Relaxed structures from a DFT study of these cases:
- an O vacancy with added N near the interface of amorphous Al2O3 on amorphous In3GaZn2O8
- an O vacancy near the interface of amorphous Al2O3 on amorphous In3GaZn2O8

They can include metastable forms and reference structures, such as a clean host or a free molecule. Learned potentials proposed many of the starting structures, and made any amorphous part.

A periodic cell (Al52Ga10In30NO157Zn20, charge +2, net moment 1 μB), relaxed in r2SCAN:
270
Lattice="11 0 0 0 11 0 0 0 26.1985" pbc="T T T"
O 0.402 10.16 0.21
O 7.603 9.438 0.262
In 8.373 3.528 0.385
In 2.588 3.79 0.535
O 5.645 7.146 0.65
Zn 6.906 0.174 0.707
Zn 3.596 0.417 0.702
Ga 5.802 5.267 1.038
O 6.081 3.216 1.108
In 3.559 7.5 1.121
In 9.463 9.189 1.118
O 9.242 5.235 1.152
O 1.399 7.807 1.189
In 0.146 6.09 1.346
O 3.916 5.228 1.434
Zn 0.105 2.555 1.573
O 3.354 9.755 1.678
O 3.373 2.084 1.825
O 9.251 2.325 1.855
Zn 1.44 9.852 1.915
O 1.129 4.098 2.208
O 5.93 0.031 2.413
O 0.936 0.957 2.538
O 9.471 7.584 2.531
In 5.535 2.038 2.638
O 8.972 10.561 2.648
O 6.517 5.53 2.81
Zn 8.48 5.809 2.873
O 4.127 7.439 3.178
Zn 4.099 4.774 3.323
Ga 10.479 0.219 3.45
Ga 2.483 1.719 3.441
O 0.779 6.606 3.575
In 4.286 9.609 3.554
Zn 8.957 2.695 3.71
O 0.435 9.571 3.656
O 7.254 1.904 4.029
Ga 10.506 7.901 3.989
O 4.59 3.097 4.07
O 9.588 4.487 4.115
In 0.758 4.583 4.245
In 7.3 10.71 4.157
O 3.316 0.323 4.342
Zn 2.568 7.087 4.32
In 6.056 6.964 4.366
O 6.075 9.04 4.378
O 2.918 5.248 4.743
O 1.71 2.718 4.79
O 10.159 1.296 4.899
O 8.107 6.812 5.021
O 2.94 8.722 5.31
Zn 1.224 9.509 5.496
In 5.977 2.589 5.623
O 8.615 9.925 5.616
O 10.687 8.089 5.819
O 6.104 0.494 5.974
O 6.748 4.417 5.987
In 8.771 4.988 5.989
Zn 4.03 0.481 6.125
O 5.111 6.79 6.25
Zn 0.883 1.806 6.253
O 0.723 4.927 6.368
In 2.724 4.103 6.487
O 4.101 2.4 6.622
In 9.566 0.322 6.728
In 8.572 8.115 6.675
O 0.665 10.755 6.917
Zn 0.357 6.648 7.048
N 8.966 3.11 7.11
In 3.934 8.21 7.149
O 10.125 2.44 7.309
Zn 5.717 5.322 7.33
O 9.371 6.314 7.582
O 4.183 10.272 7.646
O 1.763 2.614 7.81
O 1.728 7.864 7.848
In 6.37 10.736 7.949
O 7.031 8.68 7.956
O 3.987 4.686 8.173
Ga 0.831 9.49 8.321
O 8.341 0.509 8.362
In 3.841 2.496 8.714
O 5.886 1.713 8.797
O 10.087 9.146 8.83
In 7.696 2.768 8.884
O 6.762 4.796 8.954
Zn 8.601 5.558 9.246
O 4.344 7.992 9.248
In 0.296 3.045 9.269
O 9.401 3.831 9.815
Zn 2.233 7.486 9.81
In 6.525 8.151 9.931
O 1.787 9.622 9.882
In 3.927 10.054 9.889
O 3.281 1.025 10.044
O 10.868 1.115 9.968
In 4.775 5.163 10.122
O 6.071 10.23 10.132
In 9.158 0.021 10.249
O 1.875 3.721 10.404
O 8.458 7.168 10.374
Ga 10.11 8.024 10.354
O 0.479 6.856 10.575
Zn 1.487 0.422 10.663
O 4.615 3.19 10.706
Zn 5.87 1.525 10.856
O 7.896 1.653 10.852
O 3.161 6.314 11.067
O 5.973 6.487 11.168
O 9.801 9.483 11.538
Ga 3.015 2.736 11.626
In 1.406 5.295 11.858
In 9.066 2.963 11.982
O 3.714 9.526 12.012
Zn 7.826 6.42 12.149
O 2.012 1.312 12.288
In 4.465 7.468 12.32
O 10.812 3.927 12.395
O 7.852 4.566 12.591
O 6.236 8.584 12.647
O 5.251 1.226 12.667
Zn 5.468 10.343 12.839
O 2.906 4.091 12.861
O 9.965 1.339 13.23
Ga 9.894 8.959 13.323
O 8.672 7.561 13.498
Ga 0.776 1.429 13.603
In 2.424 9.457 13.644
O 0.601 8.367 13.702
O 0.858 5.66 13.974
O 3.369 7.521 14.01
Al 10.916 4.214 14.124
Ga 5.864 2.052 14.172
O 5.649 3.891 14.26
Al 7.477 4.239 14.289
O 7.698 2.414 14.353
Zn 3.82 4.49 14.406
In 7.103 8.502 14.581
O 1.283 10.949 14.565
O 0.88 2.874 14.725
O 6.33 10.458 14.663
O 9.394 9.929 14.829
Al 0.725 7.082 14.926
O 9.387 4.512 14.956
In 9.108 1.076 15.201
O 7.241 5.725 15.348
O 3.044 9.397 15.704
O 10.184 7.255 15.836
O 5.234 1.586 15.903
O 4.029 5.782 15.917
Al 8.946 5.971 15.924
Al 3.615 7.647 15.86
O 5.597 7.7 15.94
O 1.891 6.886 16.2
Al 6.117 0.074 16.282
O 2.983 3.535 16.266
Al 9.751 8.957 16.316
Al 1.799 10.53 16.264
Al 5.746 5.874 16.407
Al 1.194 2.649 16.49
O 8.061 8.477 16.616
O 10.35 2.075 16.678
Al 2.348 5.203 16.693
O 7.798 0.418 16.778
O 2.027 1.151 16.868
Al 4.526 2.884 16.937
O 0.271 9.722 16.937
O 0.617 4.322 17.037
O 5.722 4.194 17.224
Al 9.758 3.585 17.429
O 5.48 9.866 17.394
O 8.87 5.163 17.497
Al 6.523 8.299 17.489
O 8.021 2.893 17.843
O 3.833 7.776 17.851
O 6.606 6.431 17.97
Al 7.255 4.472 18.113
O 2.577 10.272 18.212
Al 7.902 1.233 18.344
O 4.189 2.035 18.427
O 2.529 5.324 18.44
Al 4.075 9.425 18.352
Al 2.524 1.145 18.697
Al 0.821 9.63 18.673
O 1.407 2.588 18.799
Al 2.7 6.982 18.943
Al 1.102 4.39 19.09
O 6.461 0.618 19.181
O 10.172 3.513 19.222
O 1.317 8.013 19.168
O 6.825 8.585 19.244
O 10.142 9.109 19.285
O 9.315 0.898 19.368
Al 10.872 1.869 19.545
O 0.03 5.762 19.5
O 0.776 0.223 19.561
Al 7.214 6.856 19.684
Al 5.052 1.568 19.937
O 7.498 4.77 19.871
Al 10.661 7.462 19.932
Al 9.421 5.067 20.016
O 8.917 6.841 20.058
O 4.531 9.396 20.145
Al 6.38 10.026 20.301
Al 9.474 10.373 20.273
O 3.347 0.902 20.392
O 3.444 6.818 20.529
O 5.897 2.876 20.918
O 1.871 4.324 20.869
O 5.937 6.439 20.866
O 7.97 10.236 21.094
O 0.435 1.927 21.278
Al 6.124 4.686 21.283
Al 4.826 7.805 21.287
O 5.559 0.4 21.409
Al 0.945 0.211 21.451
Al 3.784 10.507 21.486
Al 2.961 5.522 21.609
O 0.156 7.459 21.647
O 2.074 9.85 21.561
O 9.776 4.705 21.727
O 10.409 10.423 21.749
O 6.169 8.81 21.979
Al 1.41 3.11 22.058
Al 6.464 1.742 22.227
O 4.382 4.611 22.184
Al 1.716 8.173 22.4
Al 0.163 5.788 22.549
O 3.642 8.299 22.589
O 8.155 2.184 22.682
Al 7.59 9.525 22.66
O 7.172 4.812 22.798
O 1.939 6.336 22.782
Al 8.732 3.917 22.914
O 2.805 2.418 22.959
O 0.706 4.077 23.285
O 3.967 10.913 23.317
O 1 0.443 23.44
Al 10.492 10.011 23.444
Al 4.163 3.425 23.48
O 9.024 8.887 23.493
O 7.067 0.005 23.641
O 5.616 2.401 23.659
Al 2.64 0.892 23.859
O 0.774 8.82 23.893
O 10.162 5.977 23.995
O 5.053 6.444 24.105
Al 8.386 1.252 24.221
Al 6.594 5.742 24.213
Al 4.157 7.894 24.209
Al 5.401 10.768 24.343
Al 9.34 7.402 24.483
O 9.82 0.304 24.582
O 9.29 3.546 24.578
O 7.623 7.079 24.828
O 5.404 9.077 24.84
Al 10.997 4.107 24.87
Al 0.495 0.74 25.342
O 4.062 3.438 25.261
O 2.854 8.059 25.37
O 2.319 0.8 25.545
Al 5.748 2.643 25.547
O 6.628 4.587 25.552
O 7.507 1.776 25.669
Al 1.065 8.465 25.654
O 5.217 0.782 25.805
O 0.359 2.483 25.808
Al 6.593 8.17 25.805
O 1.075 5.06 25.922
O 10.289 7.834 25.915

A periodic cell (Al52Ga10In30NO157Zn20, charge +3), relaxed in r2SCAN:
270
Lattice="11 0 0 0 11 0 0 0 26.1985" pbc="T T T"
O 0.39 10.143 0.192
O 7.56 9.41 0.253
In 8.358 3.515 0.367
In 2.561 3.739 0.52
Zn 6.885 0.149 0.721
Zn 3.579 0.399 0.698
O 5.624 7.116 0.659
Ga 5.774 5.234 1.042
O 6.041 3.202 1.105
In 3.537 7.474 1.109
In 9.422 9.145 1.096
O 9.263 5.198 1.165
O 1.38 7.792 1.199
O 3.881 5.199 1.431
In 0.154 6.065 1.377
Zn 0.059 2.583 1.565
O 3.326 9.739 1.671
O 3.335 2.056 1.856
O 9.211 2.317 1.857
Zn 1.412 9.844 1.888
O 1.134 4.064 2.262
O 5.868 0.025 2.419
O 0.886 0.955 2.495
O 9.434 7.566 2.549
In 5.473 2.042 2.635
O 8.897 10.532 2.583
O 6.513 5.514 2.811
Zn 8.465 5.787 2.852
O 4.094 7.423 3.173
Zn 3.978 4.741 3.301
Ga 10.402 0.227 3.352
Ga 2.39 1.695 3.445
In 4.258 9.611 3.534
O 0.745 6.577 3.601
O 0.393 9.588 3.62
Zn 8.88 2.698 3.704
O 7.163 1.919 4.019
Ga 10.499 7.91 3.976
O 4.545 3.113 4.087
In 7.269 10.729 4.13
O 9.544 4.477 4.158
In 0.715 4.53 4.295
In 6.009 6.984 4.299
Zn 2.536 7.065 4.32
O 3.197 0.277 4.37
O 6.037 9.052 4.389
O 9.955 1.272 4.765
O 2.869 5.224 4.769
O 1.624 2.633 4.852
O 8.021 6.813 5.053
O 2.96 8.684 5.324
Zn 1.261 9.518 5.412
In 5.88 2.568 5.624
O 8.538 9.945 5.626
O 10.674 8.161 5.803
O 6.046 0.482 5.954
In 8.795 5.083 6.012
Zn 4.029 0.412 6.11
O 5.142 6.738 6.237
O 6.906 4.18 6.265
Zn 1.382 1.601 6.433
O 0.695 4.996 6.395
In 9.627 0.334 6.615
O 3.969 2.355 6.632
In 2.678 4.197 6.572
In 8.504 8.159 6.656
O 10.125 2.54 6.942
O 0.738 10.776 6.879
Zn 0.343 6.733 7.037
In 3.99 8.189 7.154
N 9.184 3.271 7.26
Zn 5.777 5.319 7.345
O 9.364 6.439 7.577
O 4.198 10.252 7.651
O 1.736 2.728 7.931
O 1.755 7.882 7.856
In 6.409 10.77 7.923
O 7.039 8.726 8.025
O 4.037 4.696 8.183
O 8.406 0.592 8.264
Ga 0.881 9.507 8.312
O 5.925 1.759 8.729
In 3.882 2.536 8.741
In 7.701 2.828 8.877
O 10.134 9.226 8.853
O 6.791 4.846 9.009
Zn 8.604 5.671 9.226
O 4.386 8.009 9.269
In 0.367 3.145 9.478
O 9.472 3.939 9.529
Zn 2.278 7.501 9.815
O 10.936 1.154 9.889
O 1.816 9.655 9.88
In 3.95 10.065 9.88
O 3.333 1.044 10.044
In 6.566 8.239 10.034
In 9.237 0.04 10.142
O 6.087 10.338 10.128
In 4.835 5.183 10.157
O 8.504 7.232 10.396
Ga 10.167 8.072 10.373
O 2.007 3.783 10.468
O 0.523 6.881 10.578
Zn 1.533 0.454 10.659
O 4.698 3.196 10.717
Zn 5.92 1.465 10.819
O 7.967 1.681 10.794
O 3.212 6.337 11.077
O 6.023 6.515 11.203
O 9.842 9.544 11.53
Ga 3.127 2.745 11.688
In 1.471 5.329 11.883
O 3.723 9.545 12.017
Zn 7.887 6.407 12.142
In 8.977 2.825 12.206
O 2.037 1.35 12.279
O 10.773 3.864 12.311
In 4.506 7.496 12.333
O 5.249 1.27 12.648
O 7.837 4.556 12.563
O 6.271 8.662 12.586
O 2.953 4.109 12.904
Zn 5.441 10.383 12.854
O 10.006 1.26 13.274
Ga 9.904 8.997 13.31
O 8.68 7.593 13.473
Ga 0.822 1.425 13.615
O 0.603 8.376 13.693
In 2.433 9.442 13.651
O 0.802 5.673 13.899
Al 10.898 4.205 14.049
O 3.389 7.507 14.003
Ga 5.877 2.057 14.168
O 7.743 2.406 14.248
O 5.677 3.89 14.28
Al 7.475 4.271 14.275
Zn 3.854 4.513 14.448
In 7.117 8.524 14.566
O 1.32 10.95 14.57
O 0.876 2.897 14.701
O 6.32 10.474 14.658
O 9.395 9.923 14.836
O 9.374 4.52 14.888
Al 0.711 7.074 14.899
In 9.123 1.052 15.237
O 7.248 5.746 15.333
O 3.049 9.383 15.702
O 10.183 7.245 15.821
O 5.252 1.6 15.896
O 4.044 5.788 15.944
Al 8.955 5.957 15.907
Al 3.621 7.64 15.863
O 5.608 7.711 15.927
O 1.888 6.857 16.155
Al 6.108 0.075 16.287
O 2.989 3.539 16.261
Al 9.758 8.944 16.319
Al 1.816 10.525 16.279
Al 5.764 5.886 16.415
Al 1.195 2.657 16.472
O 8.064 8.492 16.61
O 10.355 2.08 16.664
Al 2.343 5.197 16.705
O 7.789 0.425 16.778
O 2.023 1.16 16.863
Al 4.533 2.89 16.941
O 0.275 9.716 16.933
O 0.616 4.315 17.039
O 5.737 4.196 17.218
O 5.474 9.864 17.392
Al 9.768 3.572 17.453
O 8.871 5.141 17.467
Al 6.533 8.306 17.487
O 8.028 2.88 17.846
O 3.822 7.772 17.845
O 6.62 6.438 17.964
Al 7.265 4.46 18.113
O 2.573 10.271 18.195
Al 7.898 1.224 18.358
O 4.191 2.033 18.422
O 2.522 5.322 18.447
Al 4.071 9.42 18.354
Al 2.52 1.147 18.698
Al 0.815 9.626 18.675
O 1.404 2.585 18.815
Al 2.7 6.978 18.951
Al 1.101 4.383 19.107
O 6.455 0.607 19.182
O 10.168 3.504 19.238
O 1.314 8.008 19.164
O 6.825 8.585 19.242
O 10.138 9.1 19.282
O 9.316 0.886 19.369
O 0.02 5.753 19.498
O 0.777 0.215 19.566
Al 10.872 1.859 19.561
Al 7.213 6.855 19.685
Al 5.048 1.559 19.935
O 7.503 4.763 19.867
Al 10.658 7.454 19.933
Al 9.417 5.062 20.038
O 8.914 6.835 20.067
O 4.523 9.386 20.143
Al 6.375 10.017 20.308
Al 9.467 10.36 20.277
O 3.348 0.892 20.383
O 3.441 6.808 20.532
O 5.895 2.867 20.913
O 1.858 4.322 20.879
O 5.933 6.429 20.859
O 7.964 10.229 21.1
O 0.427 1.915 21.291
Al 6.116 4.677 21.28
Al 4.82 7.795 21.286
O 5.552 0.391 21.412
Al 0.937 0.199 21.46
Al 3.778 10.501 21.487
Al 2.958 5.514 21.616
O 0.158 7.442 21.646
O 2.07 9.842 21.564
O 9.771 4.695 21.745
O 10.404 10.406 21.752
O 6.164 8.797 21.974
Al 1.403 3.101 22.067
Al 6.45 1.735 22.226
O 4.377 4.599 22.183
Al 1.712 8.165 22.402
Al 0.171 5.777 22.554
O 3.636 8.287 22.588
O 8.143 2.158 22.693
Al 7.585 9.505 22.661
O 7.162 4.793 22.794
O 1.943 6.33 22.792
Al 8.718 3.889 22.914
O 2.799 2.403 22.954
O 0.712 4.072 23.297
O 3.954 10.901 23.321
Al 10.484 9.997 23.449
O 0.99 0.428 23.451
Al 4.154 3.412 23.478
O 9.018 8.866 23.493
O 5.605 2.388 23.659
O 7.051 10.971 23.653
Al 2.63 0.884 23.864
O 0.763 8.802 23.892
O 10.191 5.967 24.018
O 5.043 6.422 24.117
Al 8.356 1.21 24.225
Al 6.585 5.717 24.212
Al 4.133 7.864 24.207
Al 5.384 10.738 24.348
Al 9.331 7.381 24.481
O 9.805 0.29 24.584
O 9.275 3.563 24.581
O 7.615 7.053 24.827
O 5.372 9.047 24.842
Al 10.976 4.14 24.869
Al 0.478 0.741 25.342
O 4.048 3.418 25.26
O 2.829 8.03 25.368
Al 5.732 2.618 25.545
O 2.304 0.823 25.553
O 6.62 4.568 25.558
O 7.488 1.757 25.672
Al 1.045 8.446 25.651
O 5.201 0.76 25.808
O 0.339 2.49 25.811
Al 6.562 8.134 25.797
O 10.273 7.813 25.917
O 1.07 5.045 25.953

A periodic cell (Al52Ga10In30NO157Zn20, charge +4, net moment 1 μB), relaxed in r2SCAN:
270
Lattice="11 0 0 0 11 0 0 0 26.1985" pbc="T T T"
O 7.594 9.476 0.202
O 0.34 10.118 0.175
In 8.311 3.555 0.442
Zn 3.603 0.324 0.639
In 2.622 3.727 0.626
Zn 6.907 0.203 0.69
O 5.628 7.166 0.706
Ga 5.764 5.274 1.032
O 6.038 3.215 1.082
In 3.492 7.465 1.113
In 9.445 9.25 1.059
In 10.862 6.271 1.246
O 1.336 7.823 1.153
O 3.867 5.247 1.416
O 9.079 5.187 1.47
Zn 0.088 2.365 1.565
O 3.34 9.683 1.618
O 3.436 1.929 1.761
O 9.237 2.32 1.836
Zn 1.434 9.851 1.909
O 1.445 3.498 2.411
O 9.523 7.639 2.424
O 5.948 10.989 2.387
O 0.947 0.808 2.536
In 5.466 1.986 2.563
O 8.952 10.548 2.628
O 6.298 5.418 2.894
Zn 8.419 5.686 3.227
O 4.078 7.472 3.167
Zn 4.266 4.856 3.35
Ga 2.419 1.829 3.395
Ga 10.474 0.125 3.466
O 0.764 6.485 3.462
In 4.243 9.666 3.503
Zn 8.961 2.652 3.706
O 0.452 9.501 3.668
Ga 10.54 7.836 3.91
O 7.188 1.922 3.979
O 4.496 3.066 4.008
In 7.328 10.685 4.143
In 0.863 4.498 4.157
O 3.332 0.384 4.312
Zn 2.532 7.059 4.289
In 5.991 7.072 4.263
O 9.698 4.335 4.388
O 5.99 9.111 4.419
O 2.928 5.217 4.712
O 10.029 1.282 4.777
O 8.013 6.814 4.787
O 1.703 2.65 4.956
O 2.882 8.682 5.312
In 5.817 2.392 5.481
Zn 1.16 9.461 5.535
O 10.655 8.007 5.744
O 8.626 9.942 5.661
O 6.115 0.404 5.978
Zn 3.986 0.359 6.121
O 6.839 4.283 6.097
O 5.102 6.726 6.174
O 0.815 5.011 6.384
Zn 1.037 1.7 6.48
In 2.79 4.054 6.465
In 9.818 4.343 6.5
In 8.54 7.971 6.468
O 4.133 2.327 6.643
In 9.536 0.49 6.671
N 7.708 3.553 6.651
O 0.646 10.738 6.928
Zn 0.394 6.757 7.091
In 3.904 8.164 7.106
O 10.307 2.445 7.254
Zn 5.707 5.519 7.457
O 9.435 6.192 7.499
O 4.222 10.2 7.638
O 1.92 2.667 7.929
O 1.698 7.938 7.888
O 7.097 8.569 7.861
In 6.441 10.658 7.927
O 4.013 4.688 8.142
O 8.341 0.632 8.358
Ga 0.799 9.577 8.408
In 3.903 2.466 8.745
O 5.915 1.688 8.861
O 6.733 4.85 8.931
O 10.072 9.206 8.941
In 7.693 2.744 9.001
In 0.277 2.956 9.249
Zn 8.575 5.612 9.199
O 4.39 7.865 9.167
O 9.377 3.859 9.51
In 6.543 8.041 9.828
O 10.971 1.003 9.918
Zn 2.148 7.511 9.852
O 1.831 9.604 9.93
In 3.987 9.954 9.867
O 3.421 0.934 10.054
In 4.647 5.224 10.123
O 6.138 10.109 10.058
In 9.2 0.016 10.235
O 8.443 7.141 10.396
Ga 10.064 8.05 10.427
O 1.732 3.778 10.478
O 0.413 6.864 10.616
Zn 1.616 0.429 10.696
O 4.54 3.237 10.719
Zn 5.785 1.496 10.865
O 7.931 1.649 10.914
O 3.087 6.365 11.091
O 5.944 6.462 11.169
O 9.748 9.492 11.605
Ga 2.941 2.879 11.658
In 1.28 5.338 11.907
O 3.767 9.501 12.014
Zn 7.793 6.44 12.198
O 2.046 1.396 12.293
In 8.943 2.838 12.284
In 4.477 7.439 12.352
O 10.678 3.906 12.494
O 5.328 1.181 12.681
O 7.852 4.602 12.719
O 6.251 8.519 12.729
O 2.875 4.217 12.89
Zn 5.51 10.293 12.864
O 10.007 1.246 13.307
Ga 9.899 8.958 13.372
Ga 0.819 1.448 13.624
O 8.704 7.532 13.562
In 2.45 9.435 13.636
O 0.612 8.378 13.739
O 0.775 5.677 14.008
O 3.362 7.505 14.028
Ga 5.9 2.006 14.19
Al 10.88 4.214 14.218
O 7.756 2.415 14.323
O 5.64 3.841 14.341
Al 7.425 4.252 14.388
Zn 3.824 4.497 14.434
O 1.344 10.953 14.538
In 7.139 8.506 14.628
O 6.368 10.471 14.689
O 0.889 2.88 14.76
O 9.385 9.906 14.887
Al 0.729 7.099 14.966
O 9.42 4.453 15.226
In 9.165 1.041 15.266
O 7.25 5.719 15.438
O 3.087 9.408 15.707
O 5.279 1.589 15.927
O 4.039 5.797 15.939
O 10.218 7.267 15.914
Al 3.632 7.66 15.865
Al 8.936 6.038 16.037
O 5.612 7.713 15.972
O 1.91 6.901 16.226
Al 1.838 10.545 16.233
Al 6.145 0.076 16.308
O 3.001 3.551 16.27
Al 9.77 8.961 16.374
Al 1.223 2.656 16.531
Al 5.735 5.9 16.464
O 10.384 2.069 16.728
Al 2.367 5.215 16.701
O 8.088 8.419 16.666
O 7.828 0.418 16.802
O 2.082 1.157 16.842
Al 4.552 2.906 16.924
O 0.309 9.752 16.916
O 0.638 4.357 17.033
Al 9.758 3.657 17.312
O 5.718 4.224 17.268
O 5.51 9.876 17.424
Al 6.532 8.304 17.521
O 8.888 5.253 17.632
O 8.03 2.949 17.779
O 3.843 7.796 17.855
O 6.589 6.454 18.025
Al 7.255 4.509 18.143
O 2.594 10.294 18.225
Al 7.913 1.298 18.329
Al 4.086 9.444 18.346
O 4.202 2.069 18.414
O 2.524 5.334 18.457
Al 0.841 9.667 18.64
Al 2.558 1.172 18.665
O 1.417 2.595 18.741
Al 2.69 7.005 18.91
Al 1.076 4.387 19.052
O 1.299 8.036 19.149
O 6.469 0.682 19.162
O 10.196 3.546 19.156
O 10.118 9.126 19.201
O 6.84 8.611 19.273
O 9.307 0.935 19.358
O 0.763 0.239 19.533
Al 10.866 1.892 19.484
O 0.048 5.783 19.54
Al 7.215 6.883 19.722
Al 10.639 7.483 19.818
Al 5.065 1.635 19.922
O 7.495 4.797 19.902
Al 9.412 5.055 19.971
O 8.934 6.861 20.098
O 4.535 9.438 20.144
Al 9.46 10.389 20.219
Al 6.381 10.087 20.268
O 3.345 0.97 20.375
O 3.438 6.851 20.496
O 5.887 2.934 20.926
O 1.822 4.304 20.861
O 5.934 6.477 20.904
O 7.968 10.265 21.075
O 0.41 1.942 21.243
Al 6.124 4.725 21.305
Al 4.809 7.84 21.286
Al 0.941 0.232 21.4
O 5.571 0.462 21.383
Al 3.816 10.598 21.436
Al 2.933 5.516 21.5
O 2.113 9.892 21.537
O 0.158 7.505 21.607
O 9.783 4.622 21.683
O 10.438 10.359 21.673
O 6.119 8.862 22.008
Al 1.365 3.109 22.072
Al 6.459 1.804 22.235
O 4.319 4.647 22.183
Al 1.76 8.295 22.412
Al 0.04 5.693 22.539
O 1.761 6.387 22.58
O 3.603 8.224 22.616
Al 7.558 9.569 22.635
O 8.142 2.244 22.734
O 7.16 4.851 22.823
O 2.767 2.426 22.967
Al 8.735 3.99 22.985
O 3.974 10.915 23.261
O 0.972 0.451 23.376
O 0.706 4.102 23.356
O 9.001 8.923 23.432
Al 10.462 10.036 23.384
Al 4.119 3.453 23.484
O 7.044 0.027 23.63
O 5.586 2.453 23.651
Al 2.627 0.864 23.811
O 9.922 6.025 23.813
O 0.75 8.847 23.856
Al 8.36 1.256 24.229
Al 6.561 5.767 24.236
O 4.987 6.393 24.166
Al 4.141 7.868 24.236
Al 5.384 10.751 24.318
Al 9.236 7.451 24.42
O 9.802 0.297 24.539
O 9.314 3.571 24.656
O 7.547 7.139 24.823
O 5.341 9.075 24.866
Al 0.047 3.883 24.969
Al 0.502 0.635 25.297
O 4.013 3.432 25.266
O 2.784 7.978 25.329
O 2.314 0.616 25.476
Al 5.711 2.627 25.534
O 6.638 4.628 25.578
Al 1.034 8.466 25.626
O 7.49 1.792 25.671
O 5.208 0.778 25.761
O 0.416 2.335 25.809
O 10.244 7.793 25.841
Al 6.544 8.199 25.846
O 0.881 4.913 26.152
